Relaxed structures from a DFT study of the ligand transfer O* + TiF4 → O-TiF3* + F*, which hands F to a top Zn atom (originally bonded to 3 O) on bare wurtzite ZnO(10-10)

They can include metastable forms and reference structures, such as a clean host or a free molecule. Learned potentials proposed many of the starting structures, and made any amorphous part.

A slab (F4O64TiZn64), relaxed in r2SCAN+rVV10 with the first 64 atoms held:
133
Lattice="12.232 0 0 -5.4269 10.9622 0 0 0 25" pbc="T T F"
O 2.527 0.332 6
O 8.643 0.332 6
O 4.228 3.072 6
O 10.344 3.072 6
O -0.187 5.813 6
O 5.929 5.813 6
O 1.514 8.554 6
O 7.63 8.554 6
Zn 0.992 1.289 6.344
Zn 7.108 1.289 6.344
Zn 2.693 4.03 6.344
Zn 8.809 4.03 6.344
Zn -1.722 6.77 6.344
Zn 4.394 6.77 6.344
Zn -0.02 9.511 6.344
Zn 6.096 9.511 6.344
Zn 3.892 1.382 6.815
Zn 10.008 1.382 6.815
Zn -0.522 4.123 6.815
Zn 5.593 4.123 6.815
Zn 1.179 6.863 6.815
Zn 7.295 6.863 6.815
Zn -3.236 9.604 6.815
Zn 2.88 9.604 6.815
O 5.562 0.35 6.964
O 11.678 0.35 6.964
O 1.147 3.091 6.964
O 7.263 3.091 6.964
O 2.848 5.832 6.964
O 8.964 5.832 6.964
O -1.566 8.572 6.964
O 4.55 8.572 6.964
O 3.349 1.715 8.765
O 9.465 1.715 8.765
O -1.066 4.455 8.765
O 5.05 4.455 8.765
O 0.635 7.196 8.765
O 6.751 7.196 8.765
O -3.779 9.936 8.765
O 2.336 9.936 8.765
Zn 6.102 0.01 8.878
Zn 12.218 0.01 8.878
Zn 1.687 2.75 8.878
Zn 7.803 2.75 8.878
Zn 3.389 5.491 8.878
Zn 9.505 5.491 8.878
Zn -1.026 8.231 8.878
Zn 5.09 8.231 8.878
Zn 3.021 0.02 9.675
Zn 9.136 0.02 9.675
Zn 4.722 2.76 9.675
Zn 10.838 2.76 9.675
Zn 0.307 5.501 9.675
Zn 6.423 5.501 9.675
Zn 2.008 8.242 9.675
Zn 8.124 8.242 9.675
O 0.285 1.722 9.758
O 6.401 1.722 9.758
O 1.986 4.463 9.758
O 8.102 4.463 9.758
O -2.428 7.203 9.758
O 3.688 7.203 9.758
O -0.727 9.944 9.758
O 5.389 9.944 9.758
O 8.604 0.393 11.536
O 1.443 8.557 11.54
O 2.47 0.356 11.566
Zn 6.914 1.418 11.648
O 10.327 3.038 11.587
O 4.212 3.131 11.579
Zn 8.648 4.086 11.632
O -0.182 5.824 11.582
O 5.903 5.814 11.551
Zn 4.218 6.813 11.597
Zn -1.857 6.875 11.631
O 7.616 8.574 11.55
Zn -0.216 9.627 11.645
Zn 5.968 9.638 11.6
Zn 0.776 1.382 11.672
Zn 2.513 4.144 11.661
Zn 3.863 1.415 12.444
Zn 7.381 6.798 12.357
O 4.502 8.59 12.373
Zn 2.836 9.633 12.362
O 5.523 0.372 12.522
Zn 9.981 1.348 12.525
Zn -0.527 4.113 12.456
Zn 5.614 4.146 12.53
O 9.03 5.781 12.514
Zn 1.194 6.879 12.49
Zn -3.237 9.608 12.469
O 11.655 0.306 12.638
O 1.143 3.081 12.569
O 7.269 3.09 12.582
O 2.862 5.844 12.605
O -1.575 8.566 12.56
Zn 5.169 8.192 14.107
O 6.813 7.2 14.189
O 2.325 9.977 14.214
O 3.344 1.742 14.371
O -1.068 4.43 14.379
O 5.071 4.546 14.435
O 0.693 7.216 14.423
O -3.795 9.931 14.392
Zn 6.089 0.051 14.459
O 9.449 1.63 14.464
Zn 1.655 2.747 14.533
Zn 7.794 2.776 14.549
Zn 3.386 5.54 14.55
Zn 9.475 5.469 14.485
Zn -1.02 8.232 14.506
Zn 6.729 10.887 14.603
Zn -1.245 2.634 15.01
Zn 4.878 2.723 14.995
Zn 0.45 5.407 15.007
Zn -3.922 8.103 14.969
Zn -2.237 10.893 14.979
Zn 2.114 8.299 15.102
Zn 6.559 5.549 15.247
Zn 3.788 10.81 15.162
O 0.288 1.65 15.324
O 6.398 1.725 15.304
O 2.015 4.468 15.314
O 8.091 4.481 15.316
O -2.375 7.157 15.294
O 3.798 7.347 15.293
O -0.687 9.936 15.277
O 5.351 9.672 15.384
F 6.006 6.943 16.711
F 3.098 9.48 16.744
Ti 4.643 8.255 16.917
F 5.588 9.241 18.042
F 3.677 7.32 18.055

A slab (F4O64TiZn64), relaxed in r2SCAN+rVV10 with the first 64 atoms held:
133
Lattice="12.232 0 0 -5.4269 10.9622 0 0 0 25" pbc="T T F"
O 2.527 0.332 6
O 8.643 0.332 6
O 4.228 3.072 6
O 10.344 3.072 6
O -0.187 5.813 6
O 5.929 5.813 6
O 1.514 8.554 6
O 7.63 8.554 6
Zn 0.992 1.289 6.344
Zn 7.108 1.289 6.344
Zn 2.693 4.03 6.344
Zn 8.809 4.03 6.344
Zn -1.722 6.77 6.344
Zn 4.394 6.77 6.344
Zn -0.02 9.511 6.344
Zn 6.096 9.511 6.344
Zn 3.892 1.382 6.815
Zn 10.008 1.382 6.815
Zn -0.522 4.123 6.815
Zn 5.593 4.123 6.815
Zn 1.179 6.863 6.815
Zn 7.295 6.863 6.815
Zn -3.236 9.604 6.815
Zn 2.88 9.604 6.815
O 5.562 0.35 6.964
O 11.678 0.35 6.964
O 1.147 3.091 6.964
O 7.263 3.091 6.964
O 2.848 5.832 6.964
O 8.964 5.832 6.964
O -1.566 8.572 6.964
O 4.55 8.572 6.964
O 3.349 1.715 8.765
O 9.465 1.715 8.765
O -1.066 4.455 8.765
O 5.05 4.455 8.765
O 0.635 7.196 8.765
O 6.751 7.196 8.765
O -3.779 9.936 8.765
O 2.336 9.936 8.765
Zn 6.102 0.01 8.878
Zn 12.218 0.01 8.878
Zn 1.687 2.75 8.878
Zn 7.803 2.75 8.878
Zn 3.389 5.491 8.878
Zn 9.505 5.491 8.878
Zn -1.026 8.231 8.878
Zn 5.09 8.231 8.878
Zn 3.021 0.02 9.675
Zn 9.136 0.02 9.675
Zn 4.722 2.76 9.675
Zn 10.838 2.76 9.675
Zn 0.307 5.501 9.675
Zn 6.423 5.501 9.675
Zn 2.008 8.242 9.675
Zn 8.124 8.242 9.675
O 0.285 1.722 9.758
O 6.401 1.722 9.758
O 1.986 4.463 9.758
O 8.102 4.463 9.758
O -2.428 7.203 9.758
O 3.688 7.203 9.758
O -0.727 9.944 9.758
O 5.389 9.944 9.758
O 8.564 0.331 11.535
O 10.306 3.137 11.535
O 2.511 0.331 11.563
Zn 0.889 1.425 11.581
Zn 6.903 1.401 11.644
O 4.168 3.067 11.574
Zn 8.611 4.154 11.644
O -0.197 5.784 11.588
O 5.904 5.864 11.574
Zn -1.879 6.833 11.632
O 1.532 8.57 11.588
O 7.621 8.563 11.563
Zn 5.922 9.532 11.58
Zn -0.153 9.613 11.632
Zn 2.497 4.128 11.666
Zn 4.213 6.893 11.666
O 11.615 0.382 12.309
Zn 9.943 1.419 12.351
Zn 5.552 4.145 12.441
Zn -3.14 9.541 12.436
Zn 3.89 1.349 12.509
O 7.22 3.11 12.52
Zn -0.545 4.091 12.517
Zn 1.176 6.861 12.462
Zn 7.32 6.876 12.51
O -1.494 8.52 12.518
Zn 2.895 9.633 12.516
O 5.569 0.331 12.57
O 1.131 3.053 12.619
O 2.849 5.825 12.577
O 8.978 5.823 12.571
O 4.57 8.594 12.621
Zn -5.333 10.902 13.971
O 9.443 1.73 14.207
O -3.735 9.91 14.275
O 3.331 1.684 14.403
O 5.036 4.466 14.372
O 0.635 7.198 14.382
O 6.772 7.229 14.403
Zn 6.089 0.002 14.527
Zn 1.677 2.702 14.549
Zn 7.779 2.764 14.45
O -1.066 4.358 14.461
Zn 3.367 5.503 14.544
Zn 9.505 5.5 14.527
Zn -1.066 8.254 14.496
O 2.423 9.981 14.459
Zn 5.127 8.261 14.554
Zn 4.879 2.65 14.981
Zn 0.448 5.403 15.005
Zn 6.593 5.413 14.981
Zn 2.16 8.16 15.005
Zn 9.296 0.069 15.155
Zn 10.868 2.595 15.16
O 0.245 1.474 15.286
O 6.436 1.71 15.295
O 1.981 4.413 15.323
O 8.125 4.434 15.295
O -2.409 7.191 15.308
O 3.729 7.228 15.325
Zn -3.977 8.203 15.276
O -0.712 9.929 15.308
O 5.587 10.09 15.292
Zn -2.316 10.887 15.277
Ti 12.167 0.039 16.636
F 10.385 1.159 16.68
F 1.837 0.311 16.798
F 7.344 9.175 16.79
F 11.913 0.176 18.363

A slab (F4O64TiZn64), relaxed in r2SCAN+rVV10 with the first 64 atoms held:
133
Lattice="12.232 0 0 -5.4269 10.9622 0 0 0 25" pbc="T T F"
O 2.527 0.332 6
O 8.643 0.332 6
O 4.228 3.072 6
O 10.344 3.072 6
O -0.187 5.813 6
O 5.929 5.813 6
O 1.514 8.554 6
O 7.63 8.554 6
Zn 0.992 1.289 6.344
Zn 7.108 1.289 6.344
Zn 2.693 4.03 6.344
Zn 8.809 4.03 6.344
Zn -1.722 6.77 6.344
Zn 4.394 6.77 6.344
Zn -0.02 9.511 6.344
Zn 6.096 9.511 6.344
Zn 3.892 1.382 6.815
Zn 10.008 1.382 6.815
Zn -0.522 4.123 6.815
Zn 5.593 4.123 6.815
Zn 1.179 6.863 6.815
Zn 7.295 6.863 6.815
Zn -3.236 9.604 6.815
Zn 2.88 9.604 6.815
O 5.562 0.35 6.964
O 11.678 0.35 6.964
O 1.147 3.091 6.964
O 7.263 3.091 6.964
O 2.848 5.832 6.964
O 8.964 5.832 6.964
O -1.566 8.572 6.964
O 4.55 8.572 6.964
O 3.349 1.715 8.765
O 9.465 1.715 8.765
O -1.066 4.455 8.765
O 5.05 4.455 8.765
O 0.635 7.196 8.765
O 6.751 7.196 8.765
O -3.779 9.936 8.765
O 2.336 9.936 8.765
Zn 6.102 0.01 8.878
Zn 12.218 0.01 8.878
Zn 1.687 2.75 8.878
Zn 7.803 2.75 8.878
Zn 3.389 5.491 8.878
Zn 9.505 5.491 8.878
Zn -1.026 8.231 8.878
Zn 5.09 8.231 8.878
Zn 3.021 0.02 9.675
Zn 9.136 0.02 9.675
Zn 4.722 2.76 9.675
Zn 10.838 2.76 9.675
Zn 0.307 5.501 9.675
Zn 6.423 5.501 9.675
Zn 2.008 8.242 9.675
Zn 8.124 8.242 9.675
O 0.285 1.722 9.758
O 6.401 1.722 9.758
O 1.986 4.463 9.758
O 8.102 4.463 9.758
O -2.428 7.203 9.758
O 3.688 7.203 9.758
O -0.727 9.944 9.758
O 5.389 9.944 9.758
O 8.587 0.355 11.547
O 2.494 0.341 11.6
Zn 0.847 1.44 11.599
Zn 6.915 1.403 11.647
O 4.194 3.069 11.579
O 10.321 3.102 11.556
Zn 8.623 4.134 11.643
Zn 2.542 4.161 11.649
O -0.195 5.801 11.582
O 5.903 5.843 11.555
Zn -1.872 6.82 11.637
O 1.491 8.562 11.565
O 7.606 8.578 11.573
Zn 5.846 9.487 11.591
Zn -0.151 9.617 11.638
Zn 4.235 6.912 11.694
Zn -3.105 9.511 12.212
O 11.641 0.32 12.342
Zn 9.968 1.403 12.422
Zn 3.905 1.368 12.531
O 1.159 3.093 12.543
O 7.251 3.093 12.548
Zn -0.529 4.099 12.504
Zn 5.586 4.141 12.462
O 8.978 5.818 12.547
Zn 1.191 6.859 12.467
Zn 7.298 6.861 12.506
O -1.531 8.538 12.54
Zn 2.889 9.607 12.461
O 5.564 0.335 12.555
O 2.863 5.838 12.597
O 4.515 8.596 12.594
Zn 6.883 10.732 13.969
O 9.493 1.687 14.319
O 6.782 7.22 14.327
O 3.349 1.683 14.411
O -1.041 4.382 14.431
O 5.071 4.475 14.386
O 0.629 7.24 14.371
O 2.351 9.96 14.397
Zn 6.05 0.006 14.521
Zn 7.809 2.735 14.493
Zn 1.721 2.768 14.466
Zn -2.714 5.49 14.497
Zn -1.085 8.278 14.541
Zn 3.426 5.539 14.556
O 0.328 1.509 15.01
Zn 4.891 2.668 15
Zn 0.465 5.435 14.99
Zn 6.64 5.432 14.997
Zn 2.214 8.14 14.966
Zn 3.877 10.884 15.003
Zn -1.274 2.622 15.176
O -4.098 9.998 15.235
O 6.434 1.7 15.299
O 8.158 4.421 15.292
O 2.008 4.455 15.284
O -2.401 7.173 15.307
Zn 5.364 8.151 15.35
O -0.8 9.985 15.288
Zn 3.059 0.012 15.44
O 3.732 7.223 15.451
O 5.566 10.163 15.486
Zn 8.196 8.015 15.577
Ti 0.147 0.207 16.524
F 6.721 7.847 16.822
F 1.922 0.753 17
F 11.049 1.555 16.95
F 6.718 10.458 18.116
